Relaxed structures: amorphous Fe61P21Co18

A learned potential made each cell by melting and quenching, and DFT then relaxed it at 0 K.

A cell of the glass, with its volume free (Co18Fe60P20), relaxed in r2SCAN:
98
Lattice="10.4468 0 0 0 10.4468 0 0 0 10.4468" pbc="T T T"
P 10.018 4.898 0.014
P 0.092 1.107 0.164
Fe 2.524 1.058 0.221
Fe 7.833 4.104 0.172
Fe 1.078 3.153 0.282
P 7.921 8.875 0.432
Co 3.868 9.677 0.473
Fe 1.865 5.435 0.678
Fe 5.688 7.788 0.723
Co 4.812 1.579 0.82
Co 7.14 1.844 1.04
Fe 10.343 7.583 0.978
P 4.219 5.39 1.351
Fe 6.513 5.639 1.42
Fe 9.373 2.7 1.566
Fe 3.197 3.172 1.564
Fe 3.052 7.379 1.684
Fe 1.599 9.378 1.712
Fe 6.583 10.058 1.973
Fe 9.498 10.278 1.951
Fe 9.023 5.355 2.088
Fe 1.235 1.579 2.171
Fe 7.913 7.645 2.425
P 4.602 8.964 2.44
P 7.359 3.559 2.517
Fe 3.437 0.46 2.613
Fe 0.837 4.015 2.685
Fe 5.133 3.981 2.935
Fe 1.133 6.654 3.019
P 10.293 8.508 3.169
Fe 7.814 1.338 3.344
Fe 3.04 5.096 3.311
Fe 5.043 6.804 3.278
Fe 5.378 1.621 3.502
P 9.989 1.646 3.549
Co 2.942 2.393 3.825
Fe 7.205 5.435 3.801
Fe 2.917 8.749 3.893
Co 1.193 0.089 3.994
Co 8.989 3.63 4.161
Fe 8.358 9.406 4.171
Fe 9.537 6.224 4.409
Fe 5.733 9.747 4.39
P 6.935 7.472 4.57
P 1.198 5.038 4.77
Fe 0.963 2.692 4.975
Fe 6.693 3.207 4.953
Co 2.818 6.696 5.073
Fe 5.097 5.216 5.151
Co 0.624 8.333 5.189
Fe 3.524 0.366 5.336
P 4.404 3 5.318
P 7.159 0.867 5.404
Co 9.36 0.997 5.525
Fe 4.898 7.829 5.687
P 2.607 8.825 6.15
Co 10.079 4.459 6.241
Fe 7.751 5.169 6.154
Fe 1.235 0.332 6.377
Fe 2.949 4.603 6.409
Co 7.293 8.489 6.421
P 9.438 9.355 6.376
Fe 5.483 1.482 6.687
Co 9.447 7.079 6.7
Fe 1.086 6.271 6.799
Fe 2.853 2.233 6.923
Fe 8.164 2.658 6.878
P 0.068 2.383 7.027
P 4.939 6.073 7.259
Fe 5.099 9.686 7.279
Fe 5.121 3.786 7.534
Co 3.29 7.402 7.632
Fe 7.468 0.126 7.666
Fe 0.838 8.634 7.714
P 7.719 6.93 7.889
Fe 9.821 0.46 8.061
Fe 2.775 10.049 8.306
Fe 8.989 5.118 8.388
P 7.206 3.809 8.467
Fe 0.823 4.124 8.46
Fe 1.402 1.635 8.71
P 2.327 5.752 8.729
Fe 9.037 8.664 8.784
Fe 4.252 1.461 8.873
Fe 6.356 5.698 9.015
Co 6.636 8.395 8.956
Fe 6.645 1.849 9.124
Fe 0.252 6.737 9.147
Fe 9.27 2.635 9.249
P 4.448 8.554 9.179
Co 3.118 3.569 9.254
Fe 4.243 6.298 9.762
Fe 2.228 7.958 9.93
Co 0.536 9.528 9.944
Co 6.043 10.304 10.033
Co 8.5 0.38 10.151
Fe 5.318 3.746 10.272
Fe 8.263 6.694 10.327

A cell of the glass, with its volume free (Co18Fe62P22), relaxed in r2SCAN:
102
Lattice="10.5707 0 0 0 10.5707 0 0 0 10.5707" pbc="T T T"
Fe 9.686 7.3 0.003
Fe 5.863 2.585 0.183
P 3.29 5.506 0.209
Fe 7.294 6.258 0.346
Fe 2.094 7.657 0.251
Co 0.809 3.559 0.443
Co 7.282 8.65 0.479
Co 8.915 2.688 0.649
Fe 4.564 7.391 0.752
P 10.135 0.749 0.945
P 3.307 9.659 0.93
Fe 3.392 3.304 1.186
Fe 2.025 1.264 1.404
Fe 0.971 9.43 1.415
Fe 9.854 5.054 1.521
Fe 5.159 5.117 1.61
Fe 4.667 1.091 1.806
Fe 1.931 5.555 1.871
P 0.366 7.194 1.853
Fe 9.119 9.472 1.852
P 6.873 10.353 1.936
Co 7.024 1.943 2.163
Fe 7.498 4.437 2.153
P 6.394 7.018 2.279
Fe 5.121 9.033 2.435
Co 8.632 6.99 2.553
Fe 2.604 7.966 2.74
P 9.086 2.841 2.771
Fe 0.966 3.332 2.897
Fe 5.329 3.295 3.088
Fe 0.437 0.415 3.245
Fe 3.046 10.442 3.168
P 3.011 4.52 3.44
Fe 4.429 6.49 3.363
Fe 8.417 0.611 3.659
Co 0.15 8.393 3.68
Fe 3.252 2.246 3.777
Fe 0.644 5.984 3.857
Fe 5.776 0.398 4.009
P 8.646 8.935 3.998
Fe 9.227 4.649 4.204
Fe 6.754 5.464 4.203
Fe 6.579 7.976 4.449
Fe 7.401 2.892 4.512
Co 4.179 8.676 4.602
Fe 10.069 2.235 4.662
Fe 1.944 9.259 4.96
Co 1.647 1.195 5.161
Fe 4.274 4.444 5.222
Fe 2.632 6.455 5.234
Fe 8.952 7.083 5.206
P 5.201 2.395 5.264
Fe 1.44 3.744 5.378
P 5.064 6.551 5.496
Fe 3.842 0.485 5.579
Fe 10.184 10.138 5.58
Co 7.737 9.787 5.786
P 8.473 1.4 6.021
P 10.546 5.416 6.01
P 5.628 9.708 6.083
P 7.912 5.295 6.202
Fe 0.466 7.711 6.151
Co 6.515 3.704 6.607
Co 6.386 1.182 6.715
Co 9.243 3.671 6.72
Fe 0.076 1.619 6.937
Fe 7.084 7.336 6.862
P 3.014 4.163 7.01
Fe 4.604 8.039 7.063
P 2.458 7.847 7.182
Co 1.985 10.006 7.201
Fe 2.479 1.858 7.494
Fe 5.028 5.364 7.483
Co 1.559 5.761 7.459
Fe 9.154 8.632 7.473
Fe 4.327 0.097 7.907
Fe 9.628 6.25 7.988
Fe 8.475 0.47 8.062
Fe 4.851 2.783 8.058
P 0.043 10.216 8.076
Fe 0.692 3.652 8.19
Fe 6.692 9.411 8.299
Fe 7.396 5.345 8.439
Fe 7.725 2.701 8.627
Fe 3.372 6.542 8.848
Fe 0.859 8.063 8.797
P 6.152 0.999 8.996
P 7.981 7.587 9.104
Fe 2.996 4.016 9.184
Fe 5.683 7.36 9.16
Fe 3.55 8.927 9.229
Fe 10.254 1.649 9.408
Co 9.502 4.327 9.478
P 1.91 2.165 9.79
Fe 5.321 4.92 9.822
Fe 1.647 10.37 9.782
Co 3.903 1.364 9.913
Fe 0.911 5.662 9.882
Co 9.67 9.646 9.98
P 7.465 4.15 10.424
Fe 7.838 0.571 10.528
Co 5.331 9.964 10.487

A cell of the glass, with its volume free (Co18Fe60P20), relaxed in r2SCAN:
98
Lattice="10.4674 0 0 0 10.4674 0 0 0 10.4674" pbc="T T T"
Fe 1.506 3.225 0.17
Co 5.953 9.277 0.206
Fe 1.444 0.579 0.278
Fe 9.81 7.807 0.328
P 1.362 8.73 0.616
Fe 8.474 5.736 0.651
Co 3.284 1.821 0.815
Fe 0.967 5.828 0.822
Fe 9.952 1.797 1.033
Fe 7.866 3.303 1.031
P 7.962 8.941 1.017
Fe 7.507 0.769 1.123
Fe 5.518 2.903 1.196
Fe 3.157 7.11 1.269
P 10.057 3.992 1.514
Fe 5.959 7.117 1.538
Co 5.062 0.568 1.575
Fe 3.212 4.309 1.681
P 4.422 8.932 1.74
P 6.708 5.021 2.039
Fe 10.291 10.044 2.074
Fe 2.571 10.361 2.288
Fe 1.463 2.127 2.562
Fe 8.61 7.27 2.576
Fe 0.984 7.685 2.61
Co 6.563 9.251 2.77
Co 4.064 2.222 3.04
Co 8.686 4.867 3.057
Fe 6.534 1.39 3.242
Co 9.074 2.145 3.167
Fe 4.811 5.547 3.177
P 2.464 6.03 3.235
Fe 0.686 4.67 3.309
Fe 3.308 8.126 3.581
Fe 4.41 10.355 3.873
Fe 8.576 10.359 3.924
Fe 6.691 3.762 3.999
P 5.697 7.566 4.03
P 9.922 8.456 4.015
Fe 2.99 3.941 4.17
Fe 1.02 10.037 4.166
Co 2.577 1.345 4.779
P 1.021 2.948 4.828
Co 10.008 6.428 4.96
Fe 7.76 8.153 4.97
P 8.055 5.492 5.095
Fe 5.098 2.043 5.239
Co 9.419 3.706 5.177
Co 6.309 10.248 5.207
Fe 7.761 1.915 5.279
Fe 3.667 6.201 5.278
P 4.909 4.347 5.402
Fe 1.706 7.629 5.387
P 2.83 9.621 5.414
Co 10.136 1.21 5.462
Fe 6.109 6.224 5.747
Co 4.658 8.456 5.746
Fe 1.302 5.059 5.892
Fe 10.222 9.008 6.156
Fe 8.171 10.21 6.545
Fe 2.961 3.243 6.563
Fe 7.077 4.01 6.694
Fe 4.127 0.415 6.859
Fe 1.647 0.464 6.955
Fe 8.342 6.832 7.052
Fe 0.622 2.796 7.157
Fe 9.69 4.831 7.225
Fe 6.418 1.196 7.271
P 2.706 6.414 7.291
Fe 6.51 8.508 7.257
Fe 8.657 2.323 7.493
Fe 0.483 7.084 7.46
Fe 2.946 8.73 7.627
P 9.956 0.271 7.665
Fe 4.538 4.876 7.699
P 4.695 2.506 7.822
P 6.227 6.296 8.039
Co 9.066 8.641 8.376
Fe 1.652 4.704 8.563
P 5.063 9.482 8.611
Co 2.604 1.768 8.728
Co 0.982 9.433 8.815
Fe 7.782 4.871 8.881
Fe 7.35 10.349 9.04
Co 0.192 1.641 9.12
P 9.669 6.297 9.134
Fe 6.499 2.876 9.253
Fe 1.987 7.233 9.423
Co 4.747 7.328 9.436
Fe 9.877 3.911 9.633
Fe 4.947 1.062 9.681
Fe 3.952 3.502 9.726
Fe 7.425 7.449 9.682
P 8.483 1.866 9.761
P 3.339 5.559 10.134
Fe 3.368 9.549 10.184
Fe 9.502 10.169 10.198
Fe 5.771 5.221 10.343

A cell of the glass, with its volume free (Co18Fe62P22), relaxed in r2SCAN:
102
Lattice="10.5693 0 0 0 10.5693 0 0 0 10.5693" pbc="T T T"
Fe 2.615 9.685 0.125
Fe 6.868 4.525 0.256
Fe 9.579 5.741 0.344
P 1.438 5.306 0.584
Co 3.195 7.499 0.567
Fe 9.273 1.603 0.697
Fe 7.318 0.023 0.967
Fe 2.717 3.36 1.128
Fe 1.122 1.085 1.187
Fe 5.874 2.241 1.199
Fe 9.243 8.157 1.178
P 6.873 8.31 1.33
P 4.747 4.461 1.388
Co 0.122 3.708 1.55
P 0.842 8.979 1.464
Co 5.412 6.578 1.595
P 8.452 3.521 1.706
Fe 4.837 9.298 1.652
Fe 3.772 1.001 1.892
Co 2.991 5.667 2.102
Fe 7.865 6.326 2.155
Fe 0.275 6.457 2.284
Co 9.842 10.503 2.327
Fe 6.524 4.144 2.74
P 3.763 7.597 2.766
Fe 7.636 1.632 2.872
P 1.906 2.166 2.979
Fe 2.535 9.582 2.98
Fe 7.893 9.45 3.156
Fe 3.702 3.515 3.341
Fe 10.063 2.287 3.477
Fe 1.356 4.516 3.525
Fe 9.185 4.784 3.487
P 5.47 2.283 3.592
Co 6.322 7.776 3.613
Fe 0.301 8.534 3.636
Fe 5.634 10.503 3.581
Fe 4.703 5.951 3.991
Co 2.175 6.986 4.219
Fe 8.754 7.312 4.201
Fe 0.952 0.415 4.33
Fe 3.468 0.904 4.373
P 7.124 5.521 4.375
P 0.098 6.163 4.61
Fe 4.385 8.646 4.697
P 8.085 0.806 4.856
Fe 1.602 2.728 5.131
Fe 7.943 3.164 5.123
Fe 9.378 9.686 5.066
Co 5.581 4 5.153
P 3.311 4.688 5.214
Fe 6.011 1.433 5.51
Co 10.175 4.009 5.574
Fe 2.338 9.276 5.681
Fe 6.798 9.417 5.74
Fe 6.003 6.791 5.905
Co 9.94 1.567 6.017
Fe 3.855 2.577 6.111
Fe 0.239 7.802 6.166
P 4.413 0.074 6.294
Fe 1.449 5.339 6.261
Fe 8.516 5.696 6.305
Fe 3.332 6.836 6.392
P 8.554 8.01 6.372
P 0.409 10.202 6.467
Co 2.106 1.052 6.947
P 6.32 3.177 7.062
Fe 7.721 1.252 7.205
Fe 4.869 8.644 7.163
Fe 4.235 4.564 7.424
Fe 0.855 3.123 7.454
Fe 8.764 3.464 7.59
Fe 9.056 9.777 7.691
P 1.304 7.047 7.928
Fe 7.087 7.657 7.953
Fe 4.911 1.647 8.074
P 5.009 6.62 8.079
Fe 10.518 5.22 8.176
P 2.924 2.912 8.349
Co 6.481 4.967 8.324
Co 1.166 9.245 8.275
Fe 6.308 10.182 8.384
Fe 3.578 10.17 8.506
Fe 9.984 1.564 8.594
Fe 9.563 7.556 8.78
Co 3.167 7.777 8.796
P 8.434 5.488 8.887
Fe 2.411 5.24 9.013
P 1.369 0.658 9.3
P 8.255 0.459 9.427
Fe 6.957 2.268 9.437
Fe 4.697 3.39 9.848
Co 7.905 8.928 9.82
Fe 0.889 3.181 9.902
Fe 5.218 8.448 9.91
Co 8.999 3.599 10.013
Co 3.105 1.607 10.128
Fe 4.645 5.813 10.059
Fe 0.923 7.425 10.223
Fe 7.224 6.779 10.263
Fe 10.24 9.929 10.254
Co 5.116 0.427 10.435
